Relaxed structures from a DFT study of these cases:
- a Ga vacancy with added H near the interface of amorphous Al2O3 on amorphous InGa3Zn2O8
- a Ga vacancy near the interface of amorphous Al2O3 on amorphous InGa3Zn2O8

They can include metastable forms and reference structures, such as a clean host or a free molecule. Learned potentials proposed many of the starting structures, and made any amorphous part.

A periodic cell (Al52Ga29In10O158Zn20, charge -1), relaxed in r2SCAN:
269
Lattice="11 0 0 0 11 0 0 0 25.3497" pbc="T T T"
Ga 8.372 3.881 0.222
O 7.856 9.352 0.24
O 0.299 9.885 0.278
In 2.528 3.883 0.428
Zn 7.541 0.321 0.696
Zn 3.623 0.639 0.689
O 5.619 7.171 0.768
Ga 9.588 9.071 0.915
Ga 5.544 5.223 1.005
Ga 3.44 7.323 1.054
O 5.782 3.182 1.225
O 3.683 5.448 1.176
O 8.929 5.445 1.157
In 10.962 6.168 1.228
O 1.508 7.699 1.212
O 8.989 2.796 1.603
O 3 2.265 1.679
Zn 10.935 2.861 1.675
O 3.309 10.058 1.743
O 0.362 0.976 1.754
Zn 1.45 9.674 1.901
O 8.981 10.532 2.122
O 6.264 0.345 2.174
O 0.761 4.469 2.325
O 9.845 7.771 2.313
Ga 6.003 2.082 2.644
Zn 8.277 6.354 2.775
O 5.969 5.487 2.865
O 3.914 7.78 2.858
Ga 10.281 0.36 3.139
O 7.246 7.94 3.187
Zn 8.703 3.585 3.297
In 7.277 9.976 3.427
Ga 2.8 1.991 3.462
Ga 5.599 7.255 3.454
Ga 3.839 9.806 3.485
O 0.368 9.807 3.585
O 4.621 2.517 3.904
O 0.948 6.731 3.928
Ga 10.681 8.057 3.946
O 7.241 2.418 3.974
Zn 4.739 4.554 3.979
O 2.852 0.314 4.122
Ga 1.247 4.813 4.079
O 9.936 1.823 4.252
O 8.704 5.173 4.299
O 5.431 9.731 4.393
Zn 2.778 7.138 4.488
O 1.703 2.93 4.551
O 3.066 5.195 4.702
O 8.607 10.645 4.917
O 3.006 8.925 5.138
Zn 1.596 10.314 5.125
Ga 8.236 1.464 5.251
O 5.147 7.192 5.299
Ga 5.446 2.401 5.621
O 9.913 7.947 5.583
O 5.874 4.23 5.689
Zn 10.729 2.811 5.772
O 0.447 4.663 5.805
Ga 4.756 8.9 6.048
O 6.606 1.105 6.202
In 7.804 4.915 6.197
O 8.746 2.815 6.512
Zn 10.674 6.301 6.546
In 2.353 3.881 6.586
Zn 4.775 5.808 6.564
In 8.969 9.47 6.641
O 0.433 10.331 6.597
O 3.985 2.471 6.764
O 6.923 9.051 7.107
O 4.56 10.429 7.1
O 0.931 2.335 7.324
O 1.242 7.141 7.328
O 9.123 5.734 7.49
Ga 6.351 10.782 7.647
Zn 1.605 0.514 7.689
Ga 0.762 8.815 7.679
O 3.43 5.193 7.758
O 6.262 5.914 7.813
O 8.536 0.108 8.071
O 4.219 8.029 8.075
Ga 4.419 2.001 8.482
In 8.025 2.21 8.485
O 10.043 8.913 8.468
Zn 2.698 6.78 8.654
O 1.98 9.67 8.713
O 6.1 1.318 8.775
In 6.235 7.822 8.843
Ga 3.87 9.803 8.808
O 3.169 0.79 8.952
Ga 0.34 2.626 9.091
Ga 5.646 4.802 9.224
O 7.257 3.965 9.337
Zn 8.915 5.069 9.29
O 9.663 3.148 9.481
O 5.68 9.868 9.547
O 0.151 0.784 9.59
O 1.548 3.867 9.61
O 4.475 3.389 9.703
Ga 9.525 10.82 9.705
Ga 9.624 7.863 9.941
O 7.863 7.401 10.034
Zn 1.8 0.025 10.323
O 10.184 6.18 10.31
O 5.245 6.3 10.304
O 1.924 7.102 10.458
O 8.246 0.965 10.552
Zn 6.323 0.381 10.676
Ga 2.936 3.293 10.738
O 9.908 9.449 10.979
O 3.062 9.821 11.144
In 0.904 5.375 11.191
O 2.345 1.677 11.43
In 9.163 2.567 11.637
O 5.833 5.971 11.634
Zn 7.844 6.344 11.733
Ga 2.303 8.279 11.828
O 2.808 4.608 11.941
O 0.05 3.46 11.985
O 5.282 1.227 12.09
O 8.417 4.538 12.129
Zn 3.65 0.253 12.396
Zn 4.146 5.725 12.595
Ga 1.055 1.605 12.8
Ga 9.951 9.124 12.826
O 10.274 1.071 12.867
O 3.54 7.562 12.946
O 8.474 7.902 12.9
O 0.687 8.353 13.03
O 0.498 5.696 13.33
O 1.983 0.073 13.433
Ga 6.086 2.179 13.431
O 7.966 2.21 13.528
O 6.119 4.021 13.742
Al 0.111 4.051 13.692
Al 8.016 4.135 13.791
O 6.663 10.217 13.806
O 1.286 2.822 14.118
Ga 7.212 8.533 14.083
Al 0.667 7.087 14.35
O 9.691 10.021 14.425
Ga 9.476 0.979 14.617
O 9.622 3.916 14.608
O 4.157 5.701 14.749
O 7.666 5.669 14.724
Al 3.777 7.541 14.706
O 5.79 7.537 14.905
Al 5.883 5.389 14.997
O 5.527 1.535 15.111
O 3.368 9.31 15.096
Al 2.029 10.507 15.075
Al 6.482 0.021 15.332
O 2.123 6.843 15.276
O 10.285 7.343 15.449
O 3.237 3.442 15.668
Al 2.642 5.133 15.78
O 8.105 0.46 15.915
Al 1.59 2.55 15.868
Al 8.669 6.564 15.924
O 8.108 8.357 15.876
O 2.369 0.941 16.034
O 10.575 1.862 15.974
Al 9.977 9.068 15.967
O 0.718 9.709 16.005
Al 4.764 2.804 16.185
O 0.873 4.291 16.163
Al 9.941 3.575 16.407
O 5.845 4.226 16.421
O 5.761 9.847 16.421
Al 6.365 8.103 16.732
Al 4.107 9.445 16.688
O 9.13 5.169 16.942
O 8.139 2.932 16.964
O 7.03 6.425 17.137
O 4.343 7.741 17.072
Al 7.377 4.514 17.321
Al 8.082 1.28 17.493
O 2.772 5.385 17.551
O 4.44 1.973 17.675
Al 1.242 9.658 17.727
O 2.996 10.221 17.69
O 1.666 2.522 17.825
Al 2.816 1.052 17.923
O 10.258 9.133 18.026
Al 3.052 7.027 18.113
O 10.414 3.458 18.238
Al 1.321 4.377 18.158
O 1.55 7.991 18.175
O 6.646 0.63 18.308
O 6.92 8.571 18.395
O 9.452 0.833 18.519
Al 0.042 1.81 18.543
O 0.976 0.187 18.604
O 0.262 5.745 18.575
Al 9.597 5.056 18.917
Al 7.408 6.897 18.908
Al 10.908 7.441 18.907
O 7.62 4.813 19.072
O 9.149 6.904 19.053
Al 5.267 1.584 19.214
Al 6.5 10.086 19.335
Al 9.565 10.247 19.331
O 3.535 0.955 19.678
O 4.872 9.378 19.706
O 3.587 6.844 19.771
O 2.005 4.258 19.998
O 6.082 2.952 20.122
O 6.1 6.49 20.062
O 8.065 10.021 20.212
O 0.582 1.882 20.27
Al 1.085 0.142 20.485
Al 6.289 4.745 20.49
O 5.872 0.504 20.626
O 0.32 7.531 20.636
O 2.231 9.752 20.605
O 9.885 4.734 20.659
Al 5.033 7.846 20.667
Al 3.897 10.497 20.684
Al 3.045 5.5 20.759
O 10.54 10.307 20.775
Al 1.424 3.068 21.19
O 4.48 4.635 21.373
Al 6.678 1.876 21.475
Al 0.148 5.855 21.49
Al 1.854 8.15 21.524
O 6.358 8.548 21.701
O 1.907 6.243 21.89
O 3.701 8.189 21.913
Al 7.711 9.559 21.894
O 8.36 2.35 21.985
O 7.298 4.896 22.029
Al 8.994 4.237 22.14
O 2.786 2.462 22.234
O 1.116 0.374 22.292
O 0.509 3.976 22.372
O 4.034 10.947 22.488
Al 4.225 3.421 22.647
Al 10.736 10.156 22.594
O 9.897 6.053 22.745
O 9.202 9.048 22.728
O 5.723 2.49 22.844
O 7.219 0.072 22.883
Al 2.587 0.839 23.041
O 0.925 8.802 23.041
Al 8.535 1.335 23.459
Al 6.665 5.75 23.459
O 5.093 6.375 23.481
Al 4.298 7.894 23.514
Al 5.485 10.788 23.538
Al 9.332 7.465 23.55
O 10.043 0.465 23.885
O 9.344 3.803 23.945
Al 0.115 3.965 24.052
O 7.672 7.088 24.072
O 5.448 9.137 24.193
O 4.103 3.486 24.418
O 2.182 0.559 24.704
O 2.971 7.994 24.674
Al 5.766 2.615 24.767
O 6.691 4.556 24.841
Al 1.148 8.368 24.788
O 5.197 0.87 24.906
O 7.601 1.923 24.863
O 0.986 5.161 24.995
O 10.35 7.692 24.992
O 0.573 2.592 25.077
Al 6.649 8.169 25.085
Al 0.464 0.743 25.226

A periodic cell (Al52Ga29In10O158Zn20, charge +1, net moment 2 μB), relaxed in HSE06:
269
Lattice="11 0 0 0 11 0 0 0 25.3497" pbc="T T T"
Ga 8.389 3.873 0.203
O 7.872 9.361 0.186
O 0.245 9.901 0.206
In 2.541 3.913 0.373
Zn 3.594 0.726 0.628
Zn 7.555 0.32 0.666
Ga 5.56 5.144 0.931
O 5.903 7.139 0.864
Ga 9.575 9.053 0.896
Ga 3.197 7.294 1.021
O 3.714 5.502 1.052
O 5.793 3.158 1.188
O 8.911 5.429 1.164
In 10.905 6.147 1.187
O 1.389 7.721 1.171
O 9.034 2.781 1.56
Zn 10.994 2.872 1.639
O 0.362 0.961 1.682
O 2.987 2.344 1.658
O 3.259 10.135 1.657
Zn 1.396 9.855 1.82
O 8.977 10.514 2.098
O 6.325 0.394 2.163
O 0.744 4.504 2.345
O 9.85 7.758 2.312
Ga 6.033 2.114 2.649
O 3.92 7.817 2.68
O 5.974 5.438 2.789
Zn 8.329 6.371 2.833
Ga 5.664 7.283 2.794
Ga 10.269 0.378 3.074
Zn 8.767 3.539 3.266
O 7.251 7.96 3.273
Ga 2.848 2.097 3.449
Ga 3.789 9.94 3.371
In 7.296 9.995 3.419
O 0.355 9.844 3.527
O 4.666 2.583 3.915
O 1.062 6.769 3.915
Ga 10.767 8.068 3.908
O 7.253 2.446 4.009
O 2.804 0.413 4.052
Zn 4.85 4.656 4.083
Ga 1.272 4.873 4.091
O 9.962 1.815 4.212
O 8.77 5.125 4.276
O 5.389 9.951 4.276
Zn 2.936 7.157 4.408
O 1.72 2.974 4.554
O 3.115 5.178 4.758
O 2.96 9.032 4.93
O 8.608 10.638 4.921
Zn 1.55 10.387 5.057
Ga 8.27 1.443 5.236
O 4.961 7.312 5.206
Ga 5.513 2.431 5.623
O 10.017 7.974 5.555
Zn 10.82 2.8 5.741
O 5.937 4.272 5.797
O 0.513 4.679 5.834
Ga 4.705 9.044 5.759
O 6.626 1.094 6.22
In 7.929 4.795 6.154
O 8.839 2.762 6.478
In 2.447 3.874 6.53
Zn 10.714 6.327 6.539
Zn 4.81 6.07 6.557
In 9.068 9.498 6.649
O 0.465 10.294 6.59
O 4.051 2.453 6.782
O 7.058 9.104 7.17
O 4.532 10.174 7.167
O 1.359 7.078 7.328
O 0.991 2.37 7.374
O 9.123 5.755 7.45
Ga 6.275 10.73 7.631
Zn 1.561 0.488 7.732
Ga 0.807 8.747 7.652
O 3.654 5.096 7.807
O 6.162 6.106 7.936
O 8.731 0.128 8.136
In 8.057 2.144 8.431
O 10.08 8.698 8.374
Ga 4.419 1.895 8.497
O 6.119 1.259 8.747
Ga 5.409 4.62 8.721
Zn 2.673 6.68 8.748
O 4.184 7.89 8.739
O 1.905 9.659 8.744
O 7.118 3.935 8.82
O 3.187 0.694 8.948
In 6.298 7.949 8.852
Ga 3.813 9.684 9.027
Ga 0.309 2.701 9.099
Zn 8.788 5.077 9.207
O 9.607 3.212 9.493
O 5.73 9.893 9.558
O 0.155 0.88 9.665
O 4.456 3.312 9.706
O 1.526 3.905 9.721
Ga 9.543 10.931 9.816
Ga 9.564 7.868 9.898
O 7.808 7.359 10.122
Zn 1.782 0.02 10.323
O 10.032 6.174 10.489
O 1.834 6.982 10.518
O 8.238 1.046 10.605
Zn 6.358 0.367 10.652
Ga 2.933 3.255 10.781
O 5.169 6.112 10.854
O 9.865 9.462 10.95
O 3.071 9.755 11.061
In 0.867 5.317 11.296
O 2.334 1.631 11.438
In 9.173 2.596 11.703
Zn 8.44 6.317 11.834
Ga 2.376 8.179 11.804
O 5.718 6.156 11.907
O 5.28 1.056 12.092
O 10.985 3.505 12.104
O 2.93 4.508 12.058
O 8.195 4.463 12.141
Zn 3.637 0.124 12.385
Ga 1.046 1.537 12.797
Ga 10.018 9.189 12.819
O 10.268 1.013 12.851
O 3.623 7.603 12.916
O 8.566 7.917 12.977
O 0.703 8.362 12.991
O 1.989 0.015 13.433
Ga 6.125 1.922 13.433
O 0.456 5.698 13.352
Zn 4.137 4.465 13.461
O 7.981 2.151 13.614
O 5.941 3.754 13.633
Al 7.822 4.083 13.827
Al 0.131 4.064 13.886
O 6.712 10.244 13.901
O 1.308 2.755 14.075
Ga 7.278 8.568 14.125
Al 0.7 7.119 14.299
O 9.686 10.016 14.45
Ga 9.448 0.969 14.618
O 9.509 3.982 14.617
Al 3.777 7.565 14.62
O 7.541 5.657 14.728
O 4.246 5.771 14.957
O 5.823 7.656 14.997
O 3.407 9.315 15.115
Al 2.069 10.507 15.092
O 5.525 1.474 15.161
O 2.145 6.854 15.22
Al 6.496 0.01 15.442
O 10.332 7.345 15.411
O 3.279 3.508 15.522
Al 5.918 5.818 15.552
Al 1.579 2.567 15.82
Al 2.581 5.184 15.817
Al 8.768 6.515 15.77
O 10.556 1.905 15.936
O 0.843 4.331 15.882
O 8.157 8.287 15.919
O 8.128 0.436 15.976
O 2.371 0.978 16.016
Al 10.017 9.061 15.982
O 0.743 9.71 15.998
Al 4.783 2.814 16.146
Al 9.873 3.575 16.391
O 5.877 4.197 16.446
O 5.766 9.861 16.525
Al 4.109 9.403 16.719
Al 6.435 8.194 16.794
O 9.059 5.203 16.929
O 8.161 2.922 17.005
O 6.808 6.403 17.122
O 4.327 7.726 17.14
Al 7.377 4.465 17.364
Al 8.089 1.275 17.528
O 2.696 5.378 17.568
O 4.412 2.025 17.65
Al 1.256 9.675 17.72
O 2.992 10.244 17.656
O 1.665 2.602 17.754
Al 2.806 1.075 17.887
O 10.261 9.154 18.007
Al 3.023 7.031 18.137
O 10.441 3.507 18.19
O 1.534 8.006 18.173
O 6.636 0.658 18.314
Al 1.322 4.383 18.291
O 6.96 8.564 18.448
O 9.476 0.86 18.52
Al 0.046 1.838 18.503
O 1.001 0.237 18.551
O 0.247 5.765 18.551
Al 9.591 5.095 18.915
Al 7.379 6.868 18.929
Al 10.894 7.463 18.9
O 9.129 6.913 19.025
O 7.605 4.856 19.076
Al 5.241 1.612 19.187
Al 9.567 10.268 19.314
Al 6.491 10.108 19.358
O 3.517 0.98 19.643
O 4.858 9.392 19.675
O 3.564 6.843 19.783
O 2.007 4.28 20.034
O 6.056 2.975 20.107
O 6.074 6.497 20.086
O 0.608 1.915 20.217
O 8.071 10.088 20.202
Al 1.108 0.165 20.44
Al 6.25 4.755 20.516
O 5.834 0.522 20.602
O 9.886 4.737 20.638
O 0.32 7.523 20.62
O 2.243 9.766 20.58
Al 5.019 7.875 20.656
O 10.57 10.315 20.723
Al 3.905 10.529 20.653
Al 3.043 5.53 20.808
Al 1.426 3.059 21.204
O 4.477 4.666 21.417
Al 6.666 1.883 21.45
Al 0.152 5.853 21.482
Al 1.847 8.165 21.507
O 6.345 8.611 21.66
O 8.344 2.37 21.946
O 1.891 6.265 21.91
O 3.699 8.169 21.914
Al 7.713 9.593 21.872
O 7.284 4.908 22.019
Al 8.983 4.256 22.121
O 1.116 0.409 22.237
O 2.794 2.465 22.224
O 0.515 3.993 22.353
Al 10.735 10.186 22.543
O 4.03 10.941 22.463
Al 4.231 3.41 22.646
O 9.891 6.051 22.715
O 9.208 9.072 22.673
O 5.724 2.489 22.822
O 7.208 0.093 22.851
Al 2.587 0.833 23.006
O 0.907 8.831 23.001
Al 8.527 1.36 23.416
Al 6.668 5.756 23.452
Al 9.34 7.486 23.485
Al 4.271 7.914 23.528
Al 5.481 10.781 23.513
O 5.12 6.428 23.613
O 10.04 0.498 23.811
O 9.342 3.807 23.914
Al 0.106 3.977 24.026
O 7.688 7.103 23.985
O 5.439 9.135 24.198
O 4.122 3.488 24.406
O 2.154 0.573 24.656
Al 5.79 2.59 24.735
O 2.916 8.012 24.658
Al 1.081 8.398 24.747
O 7.608 1.923 24.831
O 6.711 4.541 24.807
O 5.191 0.868 24.87
O 10.319 7.692 24.95
O 0.572 2.608 25.038
O 0.98 5.158 24.987
Al 6.692 8.166 25.016
Al 0.431 0.766 25.147

A periodic cell (Al52Ga29In10O158Zn20, charge +1, net moment 2 μB), relaxed in HSE06:
269
Lattice="11 0 0 0 11 0 0 0 25.3497" pbc="T T T"
Ga 8.39 3.871 0.204
O 7.872 9.361 0.188
O 0.246 9.9 0.207
In 2.541 3.912 0.374
Zn 3.594 0.725 0.63
Zn 7.554 0.319 0.666
Ga 5.561 5.144 0.932
O 5.904 7.138 0.867
Ga 9.576 9.053 0.898
Ga 3.197 7.293 1.023
O 3.714 5.501 1.054
O 5.793 3.158 1.189
O 8.911 5.427 1.165
In 10.905 6.147 1.188
O 1.389 7.72 1.173
O 9.036 2.779 1.559
Zn 10.995 2.871 1.64
O 0.362 0.959 1.684
O 2.987 2.343 1.66
O 3.259 10.134 1.658
Zn 1.396 9.856 1.822
O 8.977 10.513 2.1
O 6.326 0.394 2.164
O 0.744 4.504 2.346
O 9.85 7.757 2.313
Ga 6.034 2.113 2.65
O 3.92 7.816 2.682
O 5.975 5.437 2.791
Zn 8.329 6.371 2.832
Ga 5.664 7.282 2.797
Ga 10.27 0.377 3.076
Zn 8.769 3.537 3.265
O 7.252 7.959 3.275
Ga 3.789 9.938 3.373
In 7.297 9.995 3.421
Ga 2.848 2.096 3.451
O 0.355 9.842 3.529
O 4.666 2.583 3.917
O 1.062 6.769 3.917
Ga 10.767 8.067 3.909
O 7.254 2.446 4.009
O 2.804 0.412 4.053
Zn 4.848 4.654 4.08
Ga 1.271 4.872 4.092
O 9.962 1.814 4.213
O 8.773 5.124 4.274
O 5.389 9.949 4.277
Zn 2.936 7.156 4.412
O 1.72 2.973 4.556
O 3.114 5.177 4.758
O 2.961 9.031 4.932
O 8.608 10.638 4.922
Zn 1.551 10.385 5.059
Ga 8.268 1.443 5.237
O 4.962 7.311 5.208
Ga 5.512 2.431 5.625
O 10.015 7.973 5.556
Zn 10.82 2.799 5.742
O 5.938 4.272 5.796
O 0.512 4.678 5.835
Ga 4.707 9.043 5.761
In 7.931 4.793 6.15
O 6.625 1.094 6.221
O 8.838 2.762 6.479
In 2.446 3.875 6.533
Zn 10.713 6.327 6.54
Zn 4.815 6.063 6.554
In 9.066 9.497 6.649
O 0.463 10.293 6.591
O 4.05 2.454 6.784
O 7.056 9.103 7.168
O 4.531 10.174 7.167
O 1.357 7.078 7.329
O 0.99 2.37 7.375
O 9.121 5.754 7.45
Ga 6.274 10.731 7.634
Zn 1.558 0.487 7.734
Ga 0.806 8.746 7.654
O 3.653 5.097 7.807
O 6.16 6.105 7.94
O 8.728 0.128 8.138
In 8.055 2.145 8.434
O 10.077 8.696 8.374
Ga 4.418 1.896 8.499
O 6.118 1.262 8.748
Ga 5.408 4.621 8.727
Zn 2.673 6.681 8.748
O 4.183 7.892 8.743
O 1.903 9.659 8.745
O 7.116 3.935 8.828
O 3.186 0.694 8.95
In 6.296 7.95 8.852
Ga 3.812 9.686 9.028
Ga 0.308 2.702 9.1
Zn 8.785 5.078 9.208
O 9.607 3.212 9.494
O 5.731 9.896 9.557
O 0.154 0.879 9.666
O 4.454 3.312 9.709
O 1.525 3.904 9.722
Ga 9.541 10.932 9.817
Ga 9.562 7.869 9.899
O 7.805 7.36 10.123
Zn 1.78 0.02 10.325
O 10.03 6.173 10.489
O 1.832 6.982 10.519
O 8.236 1.047 10.606
Zn 6.357 0.368 10.653
Ga 2.931 3.255 10.784
O 5.158 6.113 10.849
O 9.864 9.462 10.951
O 3.071 9.755 11.062
In 0.865 5.318 11.297
O 2.332 1.631 11.439
In 9.172 2.596 11.705
Zn 8.437 6.317 11.835
Ga 2.376 8.178 11.804
O 5.715 6.15 11.898
O 5.279 1.055 12.094
O 10.984 3.505 12.105
O 2.928 4.508 12.06
O 8.194 4.462 12.144
Zn 3.637 0.123 12.386
Ga 1.045 1.536 12.8
Ga 10.017 9.188 12.82
O 10.267 1.013 12.853
O 3.623 7.603 12.917
O 8.565 7.916 12.979
O 0.702 8.361 12.992
O 1.989 0.014 13.435
Ga 6.124 1.921 13.435
O 0.454 5.697 13.354
Zn 4.136 4.463 13.463
O 7.98 2.151 13.616
O 5.94 3.753 13.636
Al 7.821 4.082 13.83
Al 0.13 4.063 13.886
O 6.711 10.243 13.903
O 1.307 2.754 14.077
Ga 7.277 8.567 14.127
Al 0.699 7.119 14.3
O 9.685 10.016 14.451
Ga 9.447 0.969 14.62
O 9.509 3.981 14.619
Al 3.777 7.564 14.621
O 7.54 5.657 14.73
O 4.246 5.771 14.959
O 5.822 7.655 14.999
O 3.406 9.314 15.117
Al 2.068 10.506 15.094
O 5.524 1.473 15.163
O 2.144 6.853 15.221
Al 6.496 0.009 15.444
O 10.331 7.345 15.413
O 3.279 3.507 15.524
Al 5.917 5.818 15.554
Al 1.579 2.566 15.822
Al 2.58 5.184 15.819
Al 8.767 6.515 15.773
O 10.555 1.904 15.938
O 0.843 4.33 15.886
O 8.156 8.286 15.921
O 8.128 0.435 15.978
O 2.37 0.978 16.018
Al 10.016 9.061 15.984
O 0.743 9.71 16
Al 4.782 2.814 16.149
Al 9.873 3.574 16.392
O 5.876 4.196 16.448
O 5.766 9.86 16.527
Al 4.108 9.402 16.721
Al 6.434 8.193 16.797
O 9.059 5.202 16.931
O 8.161 2.922 17.007
O 6.808 6.402 17.124
O 4.327 7.726 17.143
Al 7.377 4.465 17.366
Al 8.089 1.275 17.53
O 2.696 5.378 17.57
O 4.412 2.024 17.653
Al 1.255 9.674 17.721
O 2.991 10.243 17.658
O 1.665 2.601 17.756
Al 2.805 1.074 17.889
O 10.261 9.153 18.009
Al 3.023 7.03 18.139
O 10.44 3.506 18.192
O 1.534 8.005 18.175
O 6.635 0.657 18.316
Al 1.322 4.382 18.292
O 9.476 0.859 18.522
Al 0.046 1.837 18.505
O 6.96 8.563 18.451
O 1.001 0.236 18.553
O 0.246 5.764 18.553
Al 9.591 5.094 18.916
Al 7.379 6.867 18.931
Al 10.894 7.462 18.902
O 9.128 6.912 19.027
O 7.605 4.856 19.078
Al 5.241 1.611 19.189
Al 9.567 10.267 19.316
Al 6.49 10.107 19.36
O 3.517 0.978 19.645
O 4.858 9.391 19.677
O 3.564 6.842 19.785
O 2.007 4.279 20.035
O 6.055 2.974 20.109
O 6.074 6.496 20.088
O 0.607 1.914 20.219
O 8.071 10.088 20.204
Al 1.108 0.164 20.442
Al 6.25 4.754 20.517
O 5.834 0.521 20.604
O 9.886 4.736 20.64
O 0.32 7.522 20.622
O 2.243 9.764 20.582
Al 5.019 7.874 20.658
O 10.57 10.315 20.725
Al 3.905 10.528 20.655
Al 3.043 5.529 20.81
Al 1.426 3.058 21.205
O 4.477 4.666 21.419
Al 6.666 1.882 21.452
Al 0.152 5.851 21.484
Al 1.847 8.164 21.509
O 6.345 8.61 21.662
O 8.344 2.369 21.948
O 1.891 6.264 21.912
O 3.699 8.168 21.916
Al 7.713 9.592 21.873
O 7.284 4.907 22.02
Al 8.983 4.254 22.122
O 1.117 0.408 22.239
O 2.795 2.464 22.225
O 0.515 3.992 22.355
Al 10.735 10.185 22.544
O 4.03 10.94 22.465
Al 4.231 3.409 22.647
O 9.892 6.05 22.718
O 9.208 9.071 22.675
O 5.724 2.488 22.823
O 7.208 0.092 22.852
Al 2.587 0.832 23.008
O 0.907 8.829 23.003
Al 8.527 1.36 23.417
Al 6.669 5.756 23.454
Al 9.34 7.485 23.487
Al 4.271 7.913 23.531
Al 5.482 10.78 23.515
O 5.12 6.427 23.615
O 10.04 0.498 23.813
O 9.342 3.805 23.915
Al 0.106 3.977 24.027
O 7.689 7.103 23.987
O 5.439 9.135 24.2
O 4.122 3.487 24.407
O 2.154 0.572 24.658
Al 5.79 2.589 24.737
O 2.916 8.011 24.66
Al 1.081 8.397 24.749
O 7.608 1.922 24.833
O 6.711 4.54 24.808
O 5.192 0.867 24.872
O 0.573 2.607 25.039
O 0.981 5.157 24.989
O 10.319 7.691 24.951
Al 6.692 8.166 25.018
Al 0.431 0.766 25.148
